Relaxed structures from a DFT study of tBuCOOH adsorbed on bare Cu(111)

They can include metastable forms and reference structures, such as a clean host or a free molecule. Learned potentials proposed many of the starting structures, and made any amorphous part.

A slab (C5Cu64H10O2), relaxed in r2SCAN+rVV10 with the first 32 atoms held:
81
Lattice="10.07 0 0 -5.035 8.7209 0 0 0 27" pbc="T T F"
Cu 0 1.454 5
Cu 2.518 1.454 5
Cu 5.035 1.454 5
Cu 7.553 1.454 5
Cu -1.259 3.634 5
Cu 1.259 3.634 5
Cu 3.776 3.634 5
Cu 6.294 3.634 5
Cu -2.518 5.814 5
Cu 0 5.814 5
Cu 2.518 5.814 5
Cu 5.035 5.814 5
Cu -3.776 7.994 5
Cu -1.259 7.994 5
Cu 1.259 7.994 5
Cu 3.776 7.994 5
Cu 1.259 0.727 7.056
Cu 3.776 0.727 7.056
Cu 6.294 0.727 7.056
Cu 8.811 0.727 7.056
Cu 0 2.907 7.056
Cu 2.518 2.907 7.056
Cu 5.035 2.907 7.056
Cu 7.553 2.907 7.056
Cu -1.259 5.087 7.056
Cu 1.259 5.087 7.056
Cu 3.776 5.087 7.056
Cu 6.294 5.087 7.056
Cu -2.518 7.267 7.056
Cu 0 7.267 7.056
Cu 2.518 7.267 7.056
Cu 5.035 7.267 7.056
Cu 2.478 0.021 9.094
Cu 4.997 0.021 9.094
Cu 7.521 0.022 9.089
Cu 10.034 0.023 9.094
Cu 1.222 2.199 9.091
Cu 3.738 2.201 9.098
Cu 6.258 2.201 9.1
Cu 8.778 2.2 9.094
Cu -0.038 4.396 9.122
Cu 2.483 4.377 9.086
Cu 4.997 4.381 9.1
Cu 7.516 4.38 9.097
Cu -1.284 6.555 9.124
Cu 1.209 6.555 9.115
Cu 3.743 6.564 9.087
Cu 6.257 6.563 9.092
Cu -0.044 1.478 11.13
Cu 2.469 1.481 11.137
Cu 4.988 1.485 11.132
Cu 7.509 1.479 11.132
Cu -1.314 3.642 11.118
Cu 1.229 3.644 11.117
Cu 3.729 3.658 11.137
Cu 6.242 3.656 11.133
Cu -2.59 5.832 11.11
Cu 2.498 5.832 11.097
Cu 4.988 5.841 11.133
Cu -3.826 8.021 11.126
Cu -1.315 8.045 11.111
Cu 1.227 8.042 11.096
Cu 3.734 8.02 11.126
Cu -0.038 5.823 11.228
H 1.706 4.904 13.296
O -0.187 6.247 13.251
H 6.523 0.046 13.938
O 1.699 5.42 14.138
C 0.664 6.243 14.137
H -0.961 8.415 14.421
H 2.718 7.842 14.817
C 1.727 8.291 14.894
C 0.659 7.243 15.271
C -0.712 7.909 15.355
H -1.496 7.179 15.563
H 6.783 0.346 15.662
H -0.704 8.648 16.158
H 2.016 6.111 16.546
C 1.029 6.568 16.594
H 0.303 5.796 16.859
H 1.032 7.317 17.388

A slab (C5Cu64H10O2), relaxed in r2SCAN+rVV10 with the first 32 atoms held:
81
Lattice="10.07 0 0 -5.035 8.7209 0 0 0 27" pbc="T T F"
Cu 0 1.454 5
Cu 2.518 1.454 5
Cu 5.035 1.454 5
Cu 7.553 1.454 5
Cu -1.259 3.634 5
Cu 1.259 3.634 5
Cu 3.776 3.634 5
Cu 6.294 3.634 5
Cu -2.518 5.814 5
Cu 0 5.814 5
Cu 2.518 5.814 5
Cu 5.035 5.814 5
Cu -3.776 7.994 5
Cu -1.259 7.994 5
Cu 1.259 7.994 5
Cu 3.776 7.994 5
Cu 1.259 0.727 7.056
Cu 3.776 0.727 7.056
Cu 6.294 0.727 7.056
Cu 8.811 0.727 7.056
Cu 0 2.907 7.056
Cu 2.518 2.907 7.056
Cu 5.035 2.907 7.056
Cu 7.553 2.907 7.056
Cu -1.259 5.087 7.056
Cu 1.259 5.087 7.056
Cu 3.776 5.087 7.056
Cu 6.294 5.087 7.056
Cu -2.518 7.267 7.056
Cu 0 7.267 7.056
Cu 2.518 7.267 7.056
Cu 5.035 7.267 7.056
Cu 2.478 0.022 9.087
Cu 5.001 0.024 9.087
Cu 7.52 0.022 9.092
Cu 10.032 0.021 9.095
Cu 1.222 2.2 9.092
Cu 3.741 2.201 9.1
Cu 6.258 2.201 9.1
Cu 8.776 2.199 9.095
Cu -0.037 4.395 9.123
Cu 2.483 4.383 9.095
Cu 5 4.383 9.096
Cu 7.517 4.38 9.093
Cu -1.282 6.554 9.115
Cu 1.209 6.554 9.121
Cu 3.74 6.564 9.093
Cu 6.254 6.566 9.088
Cu -0.044 1.477 11.128
Cu 2.472 1.479 11.132
Cu 4.991 1.481 11.138
Cu 7.507 1.478 11.139
Cu -1.32 3.639 11.11
Cu 1.233 3.641 11.109
Cu 3.738 3.658 11.13
Cu 6.243 3.659 11.133
Cu -2.591 5.841 11.097
Cu 2.493 5.841 11.12
Cu 4.989 5.842 11.131
Cu -3.822 8.023 11.124
Cu -1.31 8.047 11.097
Cu 1.219 8.041 11.113
Cu 3.732 8.022 11.13
Cu -0.033 5.853 11.228
O -0.352 5.532 13.249
H -0.051 7.832 13.286
H -3.394 5.983 14.024
C -0.742 6.288 14.136
O -0.497 7.587 14.133
H -2.023 3.887 14.377
C -3.025 6.358 14.984
H -3.038 7.448 14.956
C -1.633 4.293 15.311
C -1.611 5.819 15.281
H -0.634 3.884 15.465
H 6.365 6.015 15.766
H -2.275 3.959 16.128
C -1.098 6.39 16.607
H -1.096 7.479 16.597
H -0.085 6.043 16.818
H -1.748 6.051 17.415

A slab (C5Cu64H10O2), relaxed in r2SCAN+rVV10 with the first 32 atoms held:
81
Lattice="10.07 0 0 -5.035 8.7209 0 0 0 27" pbc="T T F"
Cu 0 1.454 5
Cu 2.518 1.454 5
Cu 5.035 1.454 5
Cu 7.553 1.454 5
Cu -1.259 3.634 5
Cu 1.259 3.634 5
Cu 3.776 3.634 5
Cu 6.294 3.634 5
Cu -2.518 5.814 5
Cu 0 5.814 5
Cu 2.518 5.814 5
Cu 5.035 5.814 5
Cu -3.776 7.994 5
Cu -1.259 7.994 5
Cu 1.259 7.994 5
Cu 3.776 7.994 5
Cu 1.259 0.727 7.056
Cu 3.776 0.727 7.056
Cu 6.294 0.727 7.056
Cu 8.811 0.727 7.056
Cu 0 2.907 7.056
Cu 2.518 2.907 7.056
Cu 5.035 2.907 7.056
Cu 7.553 2.907 7.056
Cu -1.259 5.087 7.056
Cu 1.259 5.087 7.056
Cu 3.776 5.087 7.056
Cu 6.294 5.087 7.056
Cu -2.518 7.267 7.056
Cu 0 7.267 7.056
Cu 2.518 7.267 7.056
Cu 5.035 7.267 7.056
Cu 2.493 0.013 9.124
Cu 4.986 0.016 9.119
Cu 7.519 0.024 9.089
Cu 10.034 0.022 9.093
Cu 1.219 2.2 9.091
Cu 3.739 2.2 9.097
Cu 6.26 2.201 9.095
Cu 8.775 2.202 9.096
Cu -0.039 4.375 9.085
Cu 2.48 4.38 9.097
Cu 4.999 4.382 9.101
Cu 7.516 4.377 9.091
Cu -1.298 6.578 9.114
Cu 1.223 6.559 9.088
Cu 3.74 6.562 9.098
Cu 6.255 6.561 9.094
Cu -0.051 1.481 11.127
Cu 2.458 1.501 11.109
Cu 4.999 1.503 11.11
Cu 7.509 1.48 11.128
Cu -1.307 3.66 11.133
Cu 1.21 3.659 11.13
Cu 3.728 3.665 11.133
Cu 6.249 3.661 11.138
Cu -2.575 5.822 11.111
Cu -0.036 5.816 11.095
Cu 2.474 5.836 11.129
Cu 4.986 5.839 11.134
Cu -3.844 8.014 11.122
Cu 1.242 8.014 11.097
Cu 3.731 8.021 11.132
Cu -1.314 8.005 11.227
H -1.354 6.021 13.287
O -0.983 8.311 13.251
H 2.064 7.72 13.992
O -0.889 6.25 14.128
C -0.602 7.54 14.129
H 5.828 1.16 14.339
H 1.647 6.28 14.937
C 1.685 7.369 14.957
C 5.428 0.778 15.281
C 0.3 7.976 15.261
H 4.45 1.234 15.439
H 2.387 7.685 15.731
H 6.092 1.088 16.089
H -0.283 6.35 16.591
C -0.228 7.438 16.595
H -1.221 7.835 16.813
H 0.445 7.749 17.396

A slab (C5Cu64H10O2), relaxed in r2SCAN+rVV10 with the first 32 atoms held:
81
Lattice="10.07 0 0 -5.035 8.7209 0 0 0 27" pbc="T T F"
Cu 0 1.454 5
Cu 2.518 1.454 5
Cu 5.035 1.454 5
Cu 7.553 1.454 5
Cu -1.259 3.634 5
Cu 1.259 3.634 5
Cu 3.776 3.634 5
Cu 6.294 3.634 5
Cu -2.518 5.814 5
Cu 0 5.814 5
Cu 2.518 5.814 5
Cu 5.035 5.814 5
Cu -3.776 7.994 5
Cu -1.259 7.994 5
Cu 1.259 7.994 5
Cu 3.776 7.994 5
Cu 1.259 0.727 7.056
Cu 3.776 0.727 7.056
Cu 6.294 0.727 7.056
Cu 8.811 0.727 7.056
Cu 0 2.907 7.056
Cu 2.518 2.907 7.056
Cu 5.035 2.907 7.056
Cu 7.553 2.907 7.056
Cu -1.259 5.087 7.056
Cu 1.259 5.087 7.056
Cu 3.776 5.087 7.056
Cu 6.294 5.087 7.056
Cu -2.518 7.267 7.056
Cu 0 7.267 7.056
Cu 2.518 7.267 7.056
Cu 5.035 7.267 7.056
Cu 2.493 0.013 9.125
Cu 4.987 0.016 9.118
Cu 7.52 0.024 9.088
Cu 10.035 0.022 9.093
Cu 1.219 2.2 9.091
Cu 3.74 2.201 9.097
Cu 6.26 2.202 9.095
Cu 8.775 2.203 9.096
Cu -0.038 4.375 9.085
Cu 2.481 4.38 9.096
Cu 5 4.382 9.101
Cu 7.517 4.378 9.092
Cu -1.297 6.578 9.114
Cu 1.224 6.559 9.087
Cu 3.741 6.562 9.098
Cu 6.256 6.561 9.096
Cu -0.05 1.481 11.127
Cu 2.459 1.501 11.109
Cu 5.001 1.503 11.11
Cu 7.51 1.481 11.127
Cu -1.305 3.66 11.134
Cu 1.211 3.659 11.13
Cu 3.729 3.665 11.133
Cu 6.251 3.661 11.138
Cu -2.572 5.823 11.116
Cu -0.035 5.817 11.095
Cu 2.475 5.836 11.128
Cu 4.987 5.839 11.134
Cu -3.842 8.015 11.122
Cu 1.243 8.014 11.095
Cu 3.733 8.021 11.131
Cu -1.312 8.006 11.228
H -1.274 6.037 13.309
O -0.972 8.335 13.252
H 2.105 7.856 13.93
O -0.799 6.284 14.139
C -0.55 7.582 14.127
H 5.804 1.25 14.301
H 1.761 6.404 14.887
C 1.76 7.494 14.904
C 0.362 8.052 15.238
C 5.437 0.857 15.252
H 4.448 1.28 15.43
H 2.467 7.838 15.662
H 6.108 1.192 16.045
H -0.131 6.412 16.586
C -0.116 7.5 16.585
H -1.118 7.861 16.825
H 0.563 7.839 17.369

A slab (C5Cu64H10O2), relaxed in rev-vdW-DF2 with the first 32 atoms held:
81
Lattice="10.204 0 0 -5.102 8.8369 0 0 0 27.3591" pbc="T T F"
Cu 0 1.473 5.066
Cu 2.551 1.473 5.066
Cu 5.102 1.473 5.066
Cu 7.653 1.473 5.066
Cu -1.276 3.682 5.066
Cu 1.276 3.682 5.066
Cu 3.826 3.682 5.066
Cu 6.378 3.682 5.066
Cu -2.551 5.891 5.066
Cu 0 5.891 5.066
Cu 2.551 5.891 5.066
Cu 5.102 5.891 5.066
Cu -3.826 8.1 5.066
Cu -1.276 8.1 5.066
Cu 1.276 8.1 5.066
Cu 3.826 8.1 5.066
Cu 1.276 0.737 7.15
Cu 3.826 0.737 7.15
Cu 6.378 0.737 7.15
Cu 8.928 0.737 7.15
Cu 0 2.946 7.15
Cu 2.551 2.946 7.15
Cu 5.102 2.946 7.15
Cu 7.653 2.946 7.15
Cu -1.276 5.155 7.15
Cu 1.276 5.155 7.15
Cu 3.826 5.155 7.15
Cu 6.378 5.155 7.15
Cu -2.551 7.364 7.15
Cu 0 7.364 7.15
Cu 2.552 7.364 7.15
Cu 5.102 7.364 7.15
Cu 2.514 0.02 9.205
Cu 5.071 0.022 9.204
Cu 7.624 0.02 9.209
Cu 10.169 0.019 9.214
Cu 1.241 2.227 9.21
Cu 3.794 2.228 9.218
Cu 6.344 2.228 9.218
Cu 8.896 2.225 9.212
Cu 2.52 4.439 9.214
Cu 5.069 4.439 9.215
Cu 7.62 4.436 9.211
Cu -0.034 4.452 9.243
Cu -1.296 6.639 9.235
Cu 1.228 6.638 9.241
Cu 3.793 6.649 9.212
Cu 6.341 6.65 9.206
Cu -2.618 5.914 11.246
Cu -1.321 8.15 11.243
Cu -0.039 1.493 11.276
Cu 2.51 1.495 11.28
Cu 5.063 1.497 11.285
Cu 7.613 1.494 11.286
Cu -1.332 3.684 11.254
Cu 1.253 3.687 11.257
Cu 3.793 3.703 11.279
Cu 6.333 3.703 11.281
Cu 2.531 5.915 11.268
Cu 5.062 5.916 11.281
Cu -3.867 8.125 11.273
Cu 1.242 8.143 11.258
Cu 3.788 8.125 11.279
Cu -0.03 5.927 11.383
H 0.068 7.934 13.425
O -0.336 5.63 13.45
O -0.338 7.717 14.313
H -3.314 6.265 14.438
C -0.635 6.42 14.352
H -2.026 4.077 14.713
H -2.81 7.715 15.348
C -2.852 6.618 15.374
C -1.546 4.476 15.618
C -1.446 6.003 15.569
H -0.553 4.012 15.704
H -3.496 6.308 16.211
H -2.147 4.18 16.49
H -0.734 7.647 16.831
C -0.801 6.552 16.851
H 0.212 6.144 16.99
H -1.41 6.255 17.717

A slab (C5Cu64H10O2), relaxed in vdW-DF2 with the first 32 atoms held:
81
Lattice="10.6168 0 0 -5.3084 9.1944 0 0 0 28.4661" pbc="T T F"
Cu 0 1.533 5.271
Cu 2.655 1.533 5.271
Cu 5.308 1.533 5.271
Cu 7.963 1.533 5.271
Cu -1.327 3.831 5.271
Cu 1.327 3.831 5.271
Cu 3.981 3.831 5.271
Cu 6.636 3.831 5.271
Cu -2.655 6.13 5.271
Cu 0 6.13 5.271
Cu 2.655 6.13 5.271
Cu 5.308 6.13 5.271
Cu -3.981 8.428 5.271
Cu -1.327 8.428 5.271
Cu 1.327 8.428 5.271
Cu 3.981 8.428 5.271
Cu 1.327 0.766 7.439
Cu 3.981 0.766 7.439
Cu 6.636 0.766 7.439
Cu 9.289 0.766 7.439
Cu 0 3.065 7.439
Cu 2.655 3.065 7.439
Cu 5.308 3.065 7.439
Cu 7.963 3.065 7.439
Cu -1.327 5.363 7.439
Cu 1.327 5.363 7.439
Cu 3.981 5.363 7.439
Cu 6.636 5.363 7.439
Cu -2.655 7.662 7.439
Cu 0 7.662 7.439
Cu 2.655 7.662 7.439
Cu 5.308 7.662 7.439
Cu 2.626 0.013 9.578
Cu 5.287 0.016 9.577
Cu 7.941 0.012 9.583
Cu 10.591 0.012 9.587
Cu 1.302 2.309 9.581
Cu 3.957 2.311 9.59
Cu 6.611 2.311 9.59
Cu 9.267 2.307 9.582
Cu -0.025 4.622 9.614
Cu 2.632 4.61 9.585
Cu 5.284 4.61 9.587
Cu 7.938 4.607 9.58
Cu -1.34 6.901 9.604
Cu 1.291 6.902 9.612
Cu 3.956 6.91 9.583
Cu 6.607 6.912 9.576
Cu -0.024 1.541 11.743
Cu 2.629 1.543 11.746
Cu 7.937 1.541 11.749
Cu -1.369 3.821 11.716
Cu 1.319 3.823 11.721
Cu 3.962 3.841 11.745
Cu 6.606 3.841 11.746
Cu -2.708 6.141 11.704
Cu 2.648 6.141 11.732
Cu 5.282 6.143 11.746
Cu -4.007 8.441 11.739
Cu 3.957 8.441 11.745
Cu -1.358 8.463 11.71
Cu 1.306 8.458 11.732
Cu 5.284 1.546 11.75
Cu -0.017 6.148 11.823
O -0.3 5.841 14.156
H 0.049 8.15 14.273
H -3.494 6.579 14.916
C -0.76 6.581 15.024
H -2.317 4.286 15.104
O -0.494 7.916 15.06
C -3.087 6.83 15.9
H -2.994 7.914 15.968
C -1.895 4.591 16.064
C -1.715 6.125 16.136
H -0.942 4.074 16.19
H 6.82 6.489 16.657
H 8.044 4.271 16.857
C -1.137 6.538 17.518
H -1.02 7.619 17.593
H -0.165 6.071 17.691
H -1.818 6.207 18.306
